Relaxed structures from a DFT study of interstitial H near the interface of Hf0.5Zr0.5O2/SiO2 on Si(001)

They can include metastable forms and reference structures, such as a clean host or a free molecule. Learned potentials proposed many of the starting structures, and made any amorphous part.

A periodic cell (H9Hf34O260Si244Zr32, charge +1), relaxed in HSE06:
579
Lattice="10.8885 10.8885 0 -10.8885 10.8885 0 1.0861 -0.355 38.0228" pbc="T T T"
O -8.039 13.622 0.147
O -2.573 8.116 0.217
O 2.855 13.627 0.183
O -2.569 19.004 0.197
Si -1.427 9.265 0.282
Si -6.861 14.743 0.296
Si 4.027 14.756 0.331
Si -1.439 20.169 0.264
Si 1.592 1.737 0.422
Si 1.996 7.046 0.405
Si -6.783 9.4 0.441
Si 4.085 9.389 0.438
Si 1.996 17.964 0.39
Si -3.692 6.98 0.519
Si 1.588 12.647 0.475
Si -3.7 17.879 0.502
Si -1.723 3.573 0.612
Si -3.383 12.693 0.592
Si 7.489 12.68 0.552
Si -1.714 14.473 0.643
Si 0.237 8.148 1.568
Si 2.817 10.947 1.638
Si -8.064 10.953 1.628
Si 0.233 19.056 1.554
Si 3.025 5.458 1.737
Si -2.408 10.91 1.726
Si 8.464 10.913 1.713
Si -5.222 13.675 1.67
Si 5.671 13.667 1.669
Si 3.011 16.368 1.738
Si -2.583 5.384 1.808
Si -5.258 8.203 1.764
Si 5.624 8.205 1.758
Si -2.593 16.29 1.808
Si 0.092 2.767 1.853
Si 0.091 13.675 1.901
Si -1.109 6.792 3.009
Si -9.367 9.547 3.005
Si 1.52 9.538 3.015
Si -6.623 12.274 2.988
Si 4.266 12.271 2.99
Si -1.111 17.697 3.001
Si 1.55 4.158 3.075
Si -6.554 6.813 3.14
Si 4.338 6.806 3.138
Si -3.856 9.579 3.06
Si 7.024 9.582 3.055
Si 1.554 15.068 3.098
Si -1.115 1.298 3.189
Si -3.966 4.107 3.166
Si -1.114 12.185 3.211
Si -3.972 15.006 3.166
Si -2.542 2.712 4.442
Si 0.208 5.49 4.449
Si -7.984 8.203 4.393
Si -2.489 8.167 4.379
Si 2.907 8.195 4.395
Si -5.264 10.924 4.391
Si 5.623 10.923 4.395
Si -7.968 13.632 4.385
Si -2.55 13.606 4.446
Si 2.925 13.636 4.389
Si -2.491 19.064 4.377
Si -5.251 5.47 4.539
Si 5.637 5.474 4.547
Si -10.641 10.846 4.497
Si 0.25 10.84 4.509
Si 0.201 16.397 4.455
Si 1.598 1.377 5.792
Si -1.16 4.094 5.779
Si 4.244 4.086 5.808
Si -3.837 6.838 5.808
Si 1.563 6.848 5.786
Si 7.053 6.843 5.809
Si -1.158 9.499 5.804
Si 4.281 9.548 5.768
Si -6.609 9.552 5.766
Si -3.915 12.26 5.787
Si 1.602 12.266 5.794
Si 6.978 12.259 5.786
Si -1.164 14.989 5.778
Si 4.25 14.976 5.811
Si 1.562 17.748 5.789
Si -1.157 20.395 5.799
Si 0.209 2.733 7.137
Si 2.904 5.476 7.141
Si -5.233 8.196 7.139
Si 5.657 8.197 7.142
Si -2.532 10.891 7.116
Si 8.36 10.894 7.118
Si -5.26 13.623 7.145
Si 0.208 13.625 7.134
Si 5.636 13.624 7.146
Si 2.906 16.37 7.137
Si -2.5 5.453 7.168
Si 0.202 8.161 7.171
Si -7.943 10.913 7.164
Si 2.948 10.912 7.165
Si -2.502 16.345 7.17
Si 0.202 19.059 7.172
Si -1.175 1.368 8.48
Si -3.89 4.088 8.503
Si 1.556 4.119 8.494
Si -6.597 6.817 8.493
Si -1.148 6.809 8.541
Si 4.291 6.814 8.492
Si -9.32 9.538 8.505
Si 1.568 9.532 8.5
Si -3.867 9.552 8.503
Si 7.027 9.553 8.503
Si -6.581 12.272 8.528
Si -1.177 12.255 8.473
Si 4.313 12.272 8.527
Si -3.896 14.976 8.498
Si 1.558 15.011 8.489
Si -1.147 17.703 8.538
Si 2.948 2.788 9.841
Si 0.164 10.872 9.825
Si 11.054 10.877 9.834
Si 2.951 13.682 9.834
Si 0.208 5.446 9.89
Si -5.242 5.454 9.864
Si 5.643 5.451 9.862
Si -7.938 8.188 9.862
Si -2.527 8.183 9.878
Si 2.949 8.184 9.86
Si 8.366 8.184 9.88
Si -5.2 10.915 9.873
Si 5.696 10.917 9.871
Si -2.546 13.6 9.851
Si 8.348 13.604 9.861
Si 0.209 16.338 9.884
Si 1.559 1.385 11.079
Si 1.56 12.272 11.062
Si -1.202 4.091 11.204
Si -3.903 6.824 11.223
Si 1.584 6.824 11.22
Si 6.987 6.821 11.214
Si -6.535 9.537 11.205
Si 4.359 9.533 11.195
Si -1.207 14.978 11.186
Si 1.584 17.716 11.219
Si 4.313 4.108 11.271
Si -1.186 9.543 11.262
Si 9.704 9.545 11.267
Si -3.864 12.249 11.287
Si 7.027 12.252 11.289
Si 4.314 15 11.27
Si 0.175 2.659 12.443
Si -7.925 10.977 12.406
Si 2.972 10.981 12.385
Si 0.169 13.546 12.417
Si -2.549 5.475 12.577
Si 2.964 5.517 12.607
Si -5.206 8.184 12.642
Si 0.216 8.179 12.575
Si 5.685 8.179 12.632
Si -2.551 16.356 12.564
Si 2.965 16.412 12.605
Si 0.218 19.067 12.579
Si -2.56 10.852 12.697
Si 8.331 10.856 12.7
Si -5.214 13.622 12.656
Si 5.676 13.626 12.655
Si 1.533 4.048 13.718
Si -9.223 9.606 13.75
Si 1.675 9.611 13.722
Si 1.524 14.934 13.688
Si -1.157 6.828 13.938
Si -6.61 12.207 13.928
Si -1.099 12.216 13.915
Si 4.278 12.205 13.917
Si 9.786 12.214 13.934
Si -1.163 17.707 13.923
Si 4.262 6.913 14.047
Si -3.871 15.014 14.015
Si 7.013 15.019 14.019
Si -6.636 6.924 14.056
Si 7.004 9.482 14.149
Si -3.88 9.484 14.16
Si 2.618 13.413 15.044
Si 2.624 2.519 15.073
Si 0.043 5.187 15.07
Si 0.57 11.08 15.139
Si 0.044 16.07 15.051
Si 0.562 0.188 15.17
Si -2.166 2.978 15.183
Si -7.605 8.784 15.22
Si 3.284 8.771 15.188
Si -5.789 10.41 15.23
Si 5.094 10.404 15.22
Si -2.159 13.86 15.177
Si -5.029 5.77 15.317
Si 5.865 5.759 15.319
Si 8.239 7.847 15.461
Si -2.644 7.851 15.486
O 1.562 1.399 15.604
O 1.565 12.29 15.598
O -1.054 4.094 15.671
O -1.045 14.974 15.664
O -3.824 6.77 15.773
O 7.062 6.769 15.777
H 0.835 16.696 16.132
H 0.819 5.808 16.166
O 3.052 3.31 16.427
O 3.051 14.252 16.369
O 0.316 10.237 16.528
O -2.719 13.094 16.509
O 8.161 13.107 16.517
O 2.491 8.63 16.65
H -5.515 10.839 16.632
H 5.365 10.829 16.624
O 0.332 21.152 16.58
O 5.157 5.36 16.732
O 5.146 16.284 16.734
O 2.512 19.562 16.697
O -1.97 18.997 16.946
O -1.989 8.092 16.988
Si 1.293 9.35 17.488
Si 1.304 20.263 17.543
Si 2.588 14.297 17.913
Si 2.585 3.378 17.97
O -0.848 5.931 18.038
Si -3.01 13.593 18.015
Si 7.87 13.613 18.021
O -4.422 14.38 17.968
O 6.477 14.432 17.962
O -0.846 16.82 17.974
O 1.072 3.994 18.092
O 1.072 14.898 18.053
Si -5.568 15.503 18.142
Si 5.319 15.538 18.141
Si -1.087 7.522 18.22
O 0.352 8.254 18.209
Si -1.086 18.409 18.179
O 0.352 19.143 18.217
O -1.658 3.488 18.505
O 2.643 12.803 18.495
O -1.661 14.384 18.486
O 3.827 4.198 18.645
O 1.983 10.26 18.633
O -8.241 12.795 18.61
O 3.823 15.097 18.623
Si -0.383 15.402 18.614
Si -0.381 4.502 18.657
O -8.913 10.261 18.722
O -3.328 12.359 18.983
O 7.505 12.383 18.976
O 5.94 5.542 19.321
O -4.962 5.582 19.323
Si 2.065 11.652 19.439
Si -8.825 11.644 19.56
O -1.848 18.628 19.625
O -1.806 7.785 19.683
O 0.568 12.13 19.869
O 0.562 1.24 19.958
O -4.198 10.08 20.008
O 6.668 10.093 19.993
O -0.161 4.72 20.239
O -0.163 15.629 20.194
Si -3.313 11.425 20.284
Si 7.537 11.447 20.273
O -1.73 11.095 20.53
O 9.12 11.127 20.503
Si -4.503 5.209 20.83
O 2.972 11.494 20.762
Si -4.514 16.071 20.835
O -7.956 11.483 20.91
Si -0.508 1.011 21.115
O -3.054 4.572 21.112
Si -0.45 11.89 21.073
O -3.062 15.438 21.133
Si -1.642 18.868 21.215
Si -1.658 8.003 21.285
Hf -4.872 8.801 21.324
Hf 6.031 8.801 21.313
O -4.524 6.673 21.545
O 6.372 6.655 21.53
O -5.595 15.044 21.506
O 5.307 15.05 21.475
O -0.465 19.823 21.582
O 3.268 5.748 21.741
O -0.512 8.957 21.747
O -3.79 12.114 21.657
O 7.069 12.134 21.651
O 3.3 16.674 21.715
Zr -1.161 4.458 21.845
Zr -1.149 15.332 21.803
O -0.86 2.397 21.949
O 4.192 8.234 21.914
O -0.815 13.274 21.907
O -6.721 8.262 21.964
O 7.898 8.542 22.027
O -1.541 6.588 22.124
O -3.024 8.566 22.07
O 2.862 14.067 22.145
O -1.502 17.465 22.085
O 1.621 7.74 22.216
Si 3.914 15.271 22.221
O 1.575 18.566 22.22
O 2.855 3.154 22.25
Si 3.907 4.363 22.275
O 0.281 11.186 22.346
Si 3.076 7.19 22.426
O 11.004 11.15 22.416
Si 3.049 18.086 22.437
O -5.431 10.258 22.619
O 5.469 10.258 22.589
Hf 3.149 11.969 22.647
Hf -7.754 11.937 22.821
O 0.393 4.783 23.198
Zr 0.784 9.26 23.196
O 0.427 15.636 23.153
Zr 0.702 20.11 23.157
O -8.298 9.969 23.333
O 2.7 10.056 23.349
Zr -3.274 17.507 23.323
Zr -3.294 6.641 23.383
Hf -4.285 11.751 23.544
Hf 6.59 11.76 23.541
O -5.983 12.818 23.592
O 4.832 12.763 23.594
O 1.57 1.806 23.777
O 1.679 12.708 23.769
O 3.875 4.574 23.935
O -4.416 5.017 23.891
O 3.87 15.465 23.884
O -1.995 15.73 23.939
O -4.384 15.917 23.921
Hf -0.474 1.535 24.016
O -2.03 4.892 24.004
Hf -0.383 12.444 23.968
O -2.421 12.831 24.049
O 3.402 7.183 24.081
O -4.995 7.614 24.123
O 5.932 7.606 24.092
O 8.398 12.899 24.055
O 3.374 18.091 24.104
Hf 1.842 3.816 24.234
Zr -6.422 9.203 24.17
Zr 4.524 9.22 24.189
Hf 1.886 14.712 24.209
Zr -0.395 16.897 24.691
O 0.595 18.729 24.717
Zr -0.443 6.047 24.764
O -2.139 7.467 24.834
O 0.621 7.865 24.754
O 10.517 10.611 24.84
O -0.141 10.662 24.818
O -2.105 18.283 24.795
O 6.435 10.149 24.854
O -4.623 10.178 24.938
Hf 5.061 5.952 25.051
O -7.169 11.248 25.113
Zr -3.33 14.49 25.058
Zr 7.517 14.53 25.096
Hf 5.045 16.817 25.052
O 0.104 3.047 25.332
O 4.003 11.091 25.322
O 0.161 13.916 25.314
O 1.433 16.381 25.437
O 1.392 5.472 25.482
O -4.294 12.604 25.543
O 6.552 12.59 25.569
Zr -6.333 13.122 25.749
Zr 4.522 13.113 25.778
O 2.703 2.994 25.962
O 3.687 8.689 26.02
O 2.707 13.928 25.96
O 5.582 14.922 26.022
O -5.242 14.953 26.029
Hf 2.167 7.295 26.083
O -7.198 8.802 26.073
Hf 2.16 18.22 26.072
O -4.155 6.3 26.383
O 6.676 6.419 26.475
O 3.766 6.006 26.572
O -2.162 9.775 26.58
O -1 16.849 26.607
O 3.777 16.957 26.581
O -1.067 6.012 26.652
Hf -2.524 7.6 26.842
O 8.478 9.601 26.815
Zr -3.953 10.652 26.774
Zr 6.775 10.745 26.776
Hf -2.422 18.321 26.796
O 1.393 0.752 26.922
Hf -0.219 10.432 26.865
Hf 10.455 10.389 26.881
Zr -7.879 10.512 26.942
O 1.261 20.022 26.934
O -2.908 3.773 26.997
O 1.399 9.113 27.035
O 1.635 11.622 27.026
O -2.858 14.669 26.953
Zr 3.253 10.387 27.073
O 9.859 12.307 27.142
Hf 0.907 2.689 27.228
O -0.848 12.328 27.181
Hf 1.01 13.557 27.233
O -6.205 11.855 27.392
O 4.659 12.05 27.534
O -4.299 8.859 27.624
O 5.628 9.446 27.696
Zr -4.36 5.003 27.979
Zr -4.36 15.828 27.955
O 1.877 6.798 28.113
O -0.841 7.931 28.09
O 1.905 17.766 28.097
O -0.828 18.754 28.094
O -3.599 12.058 28.205
O -0.501 3.916 28.266
O 7.204 12.085 28.297
O -0.449 14.791 28.269
O 2.246 3.703 28.402
Hf -1.983 13.412 28.435
O 2.262 14.682 28.412
Zr 3.359 5.388 28.54
Hf 8.843 13.403 28.476
O -5.961 14.61 28.542
O -2.802 6.21 28.606
O 4.903 14.729 28.625
Zr 3.404 16.396 28.589
O -2.757 17.01 28.576
Hf -0.874 5.878 28.813
Hf -0.821 16.727 28.844
O 5.163 6.449 28.917
O -5.656 6.507 28.909
O -8.083 9.725 28.928
O 3.147 9.523 29.024
O -0.185 10.3 28.98
O 10.599 10.305 28.956
Zr 0.913 8.486 29.066
Zr 0.882 19.411 29.052
Zr -5.283 12.773 29.255
Zr 5.562 12.906 29.31
O 0.89 1.856 29.447
Hf 5.391 8.389 29.395
Hf -5.094 8.419 29.459
O 0.941 12.768 29.488
O -3.574 14.357 29.461
O 7.295 14.411 29.506
O -5.479 10.538 29.708
O -7.154 12.424 29.969
O 3.665 12.402 30.012
O 0.205 6.99 30.221
O 7.13 8.356 30.24
O 5.474 10.765 30.239
O 0.262 17.825 30.204
Hf 2.325 2.952 30.317
O -1.618 12.765 30.323
Hf 2.351 13.92 30.309
O 2.868 5.1 30.434
O -3.491 8.257 30.449
O 9.244 12.782 30.353
O 2.889 16.047 30.462
Hf -7.293 10.4 30.592
Zr -0.014 11.418 30.662
Zr 10.859 11.378 30.662
O -1.312 4.704 30.82
Hf 3.404 10.431 30.781
O -1.328 15.577 30.817
H 6.151 10.599 30.922
O -6.445 8.545 30.984
O 1.176 9.407 30.953
O 0.954 20.286 30.962
O 4.404 8.626 31.128
O -5.031 13.411 31.325
O 5.809 13.502 31.375
Zr -2.97 14.161 31.472
Zr 7.918 14.2 31.502
O 1.953 0.914 31.681
O 1.044 14.647 31.749
O 1.06 3.724 31.774
Si 7.645 8.484 31.773
O 1.931 11.779 31.803
O 9.144 7.997 31.955
Si -3.138 8.46 32.01
O 3.523 3.417 32.139
Si -0.301 4.553 32.059
Si -0.323 15.446 32.067
O -3.805 15.856 32.148
O -3.789 5.002 32.185
Hf 0.335 7.918 32.236
O -1.652 7.953 32.233
O 7.407 10.045 32.199
O 3.471 14.33 32.175
Hf 0.242 18.81 32.195
O 2.387 18.165 32.349
O 2.433 7.249 32.38
O -3.406 10.003 32.389
O -0.985 10.986 32.367
O 9.842 11.001 32.367
Zr 2.533 5.213 32.559
Si -6.047 13.516 32.598
Si 4.798 13.566 32.647
Zr 2.49 16.142 32.564
O 0.357 5.876 32.703
O 6.577 7.643 32.73
O -3.03 12.629 32.695
O 7.785 12.636 32.688
O 0.298 16.776 32.719
O -7.688 9.89 32.761
O -4.318 7.647 32.853
O 3.184 9.906 32.931
Hf -6.835 8.012 33.044
Si -2.457 11.164 33.017
Si 8.355 11.162 32.963
O -6.629 12.041 32.967
O 4.227 12.086 33.045
O 4.756 16.925 33.039
O 4.774 6.037 33.057
Si 6.423 6.021 33.144
Hf 4.061 8.001 33.136
Si -8.142 11.411 33.071
O -1.121 3.65 33.163
Si -4.489 6.013 33.2
Si 2.726 11.437 33.209
O -1.118 14.54 33.18
O -5.451 14.225 33.936
O 0.321 8.72 34.038
O 5.398 14.281 33.978
O 0.206 19.65 33.983
O 1.921 0.815 34.388
O 2.459 5.245 34.508
O 1.88 11.735 34.501
O 2.44 16.18 34.508
O -3.711 5.878 34.62
O 7.194 5.923 34.569
O 8.124 10.942 34.569
O -2.617 11 34.634
Si -0.908 3.444 34.821
Si -0.915 14.385 34.844
O 3.416 18.588 34.903
O 3.406 7.649 34.969
O 0.622 2.908 35.164
O 0.611 13.856 35.207
O -1.623 7.463 35.33
O 8.809 13.346 35.283
O -2.1 13.435 35.344
O -1.652 18.4 35.326
O 3.486 2.558 35.411
O -1.295 4.894 35.404
O -1.283 15.849 35.397
Si -0.166 19.083 35.44
Si 1.957 1.975 35.533
Si -0.133 8.139 35.468
O 3.462 13.493 35.466
Si -5.776 13.704 35.466
Si 5.091 13.741 35.503
Si 2.442 17.434 35.533
Si -2.414 6.073 35.588
Si 2.438 6.472 35.566
Si 7.777 12.132 35.62
O -4.683 12.484 35.6
O 6.178 12.512 35.606
Si 1.931 12.925 35.61
Si -2.425 17.004 35.573
Si -3.072 12.168 35.657
O 0.924 6.973 35.825
O 0.931 17.951 35.782
O -0.077 9.218 36.705
O -5.453 14.702 36.712
O -0.108 20.152 36.688
O 5.433 14.725 36.751
O 1.875 1.276 36.988
O 2.854 5.897 37.021
O 2.846 16.851 36.991
O -3.034 6.025 37.082
O 8.139 11.686 37.117
O 1.841 12.226 37.059
O -3.06 16.939 37.061
H 5.81 9.603 37.243
O -2.728 11.715 37.154
H -0.157 3.643 37.306
H -5.048 9.614 37.252
H -0.151 14.539 37.335
O -6.781 7.915 37.988
O 4.092 7.896 37.99
